Relaxed surfaces of LaGa6 (Cmcm)

Miller indices refer to the conventional cell with roughly a = 6.1 Å, b = 6.1 Å, c = 15.3 Å. A slab's termination, or an adsorbate's site, needn't be the most stable one. Unless it was free, the lattice is the bulk crystal's, which may come from another functional.

A (010) slab (36 Ga and 6 La atoms), relaxed in r2SCAN:
42
Lattice="6.1287 0 0 0 15.3047 0 0 0 24.7692" pbc="T T F"
La 0 3.826 7.817
Ga 3.064 2.602 7.86
Ga 3.064 5.05 7.86
Ga 1.278 1.147 8.837
Ga 4.851 1.147 8.837
Ga 1.278 6.506 8.837
Ga 4.851 6.506 8.837
Ga 1.797 8.59 10.085
Ga 4.331 8.59 10.085
Ga 1.797 14.367 10.085
Ga 4.331 14.367 10.085
Ga 0 2.584 10.773
La 3.064 3.826 10.827
Ga 0 5.069 10.773
Ga 0 10.232 10.77
Ga 0 12.726 10.77
La 3.064 11.479 11.045
Ga 1.763 1.167 11.913
Ga 4.366 1.167 11.913
Ga 1.763 6.485 11.913
Ga 4.366 6.485 11.913
Ga 1.302 8.819 12.856
Ga 4.827 8.819 12.856
Ga 1.302 14.138 12.856
Ga 4.827 14.138 12.856
La 0 3.826 13.724
La 0 11.479 13.942
Ga 3.064 2.579 13.999
Ga 3.064 5.073 13.999
Ga 3.064 10.236 13.997
Ga 3.064 12.721 13.997
Ga 1.267 0.937 14.685
Ga 4.862 0.937 14.685
Ga 1.267 6.715 14.685
Ga 4.862 6.715 14.685
Ga 1.786 8.799 15.933
Ga 4.342 8.799 15.933
Ga 1.786 14.158 15.933
Ga 4.342 14.158 15.933
Ga 0 10.254 16.909
Ga 0 12.703 16.909
La 3.064 11.479 16.952

A (010) slab with O added as an adsorbate (36 Ga, 6 La and 1 O atoms), relaxed in r2SCAN with the first 25 atoms held:
43
Lattice="6.1287 0 0 0 15.3047 0 0 0 24.7692" pbc="T T F"
Ga 3.064 2.602 6.61
La 0 3.826 6.567
Ga 3.064 5.05 6.61
Ga 1.278 1.147 7.587
Ga 4.851 1.147 7.587
Ga 1.278 6.506 7.587
Ga 4.851 6.506 7.587
Ga 1.797 8.59 8.835
Ga 4.331 8.59 8.835
Ga 1.797 14.367 8.835
Ga 4.331 14.367 8.835
Ga 0 2.584 9.523
Ga 0 5.069 9.523
Ga 0 10.232 9.52
Ga 0 12.726 9.52
La 3.064 3.826 9.577
La 3.064 11.479 9.795
Ga 1.763 1.167 10.663
Ga 4.366 1.167 10.663
Ga 1.763 6.485 10.663
Ga 4.366 6.485 10.663
Ga 1.302 8.819 11.606
Ga 4.827 8.819 11.606
Ga 1.302 14.138 11.606
Ga 4.827 14.138 11.606
Ga 3.064 5.049 12.537
La 0 3.834 12.579
La 0 11.473 12.726
Ga 3.064 12.706 12.745
Ga 3.064 2.554 12.771
Ga 3.064 10.209 12.795
Ga 1.25 0.933 13.41
Ga 4.878 0.933 13.41
Ga 1.538 6.77 13.588
Ga 4.591 6.77 13.588
O 0 5.715 13.889
Ga 1.783 14.172 14.656
Ga 4.345 14.172 14.656
Ga 1.784 8.889 14.821
Ga 4.344 8.889 14.821
Ga 0 10.329 15.742
La 3.064 11.559 15.747
Ga 0 12.776 15.721
